Relaxed crystal structures

Sc2B2O5F2 (Cmmm), relaxed in r2SCAN:
{"group": "Cmmm", "cell": {"a": 6.835, "b": 10.081, "c": 4.026}, "sites": [["Sc", "4i", 0, 0.2355, 0], ["B", "4g", 0.2087, 0, 0], ["O", "2a", 0, 0, 0], ["O", "8p", 0.2153, 0.3777, 0], ["F", "4j", 0, 0.2153, 0.5]]}

RbScP2O7 (R3m), relaxed in r2SCAN:
{"group": "R3m", "cell": {"a": 5.456, "c": 19.283}, "sites": [["Sc", "3a", 0, 0, 0], ["Rb", "3a", 0, 0, 0.1905], ["P", "3a", 0, 0, 0.4164], ["P", "3a", 0, 0, 0.5827], ["O", "3a", 0, 0, 0.4995], ["O", "9b", 0.1787, 0.8213, 0.0628], ["O", "9b", 0.8216, 0.1784, 0.9353]]}

KScP2O7 (R3m), relaxed in r2SCAN:
{"group": "R3m", "cell": {"a": 5.424, "c": 19.316}, "sites": [["Sc", "3a", 0, 0, 0], ["K", "3a", 0, 0, 0.1868], ["P", "3a", 0, 0, 0.4171], ["P", "3a", 0, 0, 0.5825], ["O", "3a", 0, 0, 0.4998], ["O", "9b", 0.1777, 0.8223, 0.0639], ["O", "9b", 0.8225, 0.1775, 0.935]]}

CsScV2O7 (R3m), relaxed in r2SCAN:
{"group": "R3m", "cell": {"a": 5.731, "c": 21.087}, "sites": [["Sc", "3a", 0, 0, 0], ["Cs", "3a", 0, 0, 0.1855], ["V", "3a", 0, 0, 0.4152], ["V", "3a", 0, 0, 0.5853], ["O", "3a", 0, 0, 0.5002], ["O", "9b", 0.1717, 0.8283, 0.0578], ["O", "9b", 0.8287, 0.1713, 0.9415]]}

CsScP2O7 (R3m), relaxed in r2SCAN:
{"group": "R3m", "cell": {"a": 5.516, "c": 19.23}, "sites": [["Sc", "3a", 0, 0, 0], ["Cs", "3a", 0, 0, 0.1928], ["P", "3a", 0, 0, 0.4155], ["P", "3a", 0, 0, 0.5835], ["O", "3a", 0, 0, 0.4994], ["O", "9b", 0.1804, 0.8196, 0.0614], ["O", "9b", 0.82, 0.18, 0.9365]]}

KScP2O7 (R3), relaxed in r2SCAN:
{"group": "R3", "cell": {"a": 5.315, "c": 19.322}, "sites": [["Sc", "3a", 0, 0, 0], ["K", "3a", 0, 0, 0.1827], ["P", "3a", 0, 0, 0.4176], ["P", "3a", 0, 0, 0.5838], ["O", "3a", 0, 0, 0.5009], ["O", "9b", 0.2364, 0.8806, 0.0646], ["O", "9b", 0.7452, 0.1053, 0.9366]]}

Sc2B2O5F2 (I-42m), relaxed in r2SCAN:
{"group": "I-42m", "cell": {"a": 5.605, "c": 8.14}, "sites": [["Sc", "4d", 0, 0.5, 0.25], ["B", "4e", 0, 0, 0.1649], ["O", "2a", 0, 0, 0], ["O", "8i", 0.1527, 0.1527, 0.2456], ["F", "4c", 0, 0.5, 0]]}

Sc2B2O5F2 (Cmmm), relaxed in r2SCAN:
{"group": "Cmmm", "cell": {"a": 6.37, "b": 8.127, "c": 5.152}, "sites": [["Sc", "4e", 0.25, 0.25, 0], ["B", "4j", 0, 0.1665, 0.5], ["O", "2d", 0, 0, 0.5], ["O", "8n", 0, 0.2492, 0.2675], ["F", "4g", 0.2543, 0, 0]]}

RbScP2O7 (R3m), relaxed in PBEsol:
{"group": "R3m", "cell": {"a": 5.45, "c": 19.317}, "sites": [["Sc", "3a", 0, 0, 0], ["Rb", "3a", 0, 0, 0.1898], ["P", "3a", 0, 0, 0.4162], ["P", "3a", 0, 0, 0.5829], ["O", "3a", 0, 0, 0.4995], ["O", "9b", 0.1776, 0.8224, 0.0627], ["O", "9b", 0.8227, 0.1773, 0.9355]]}
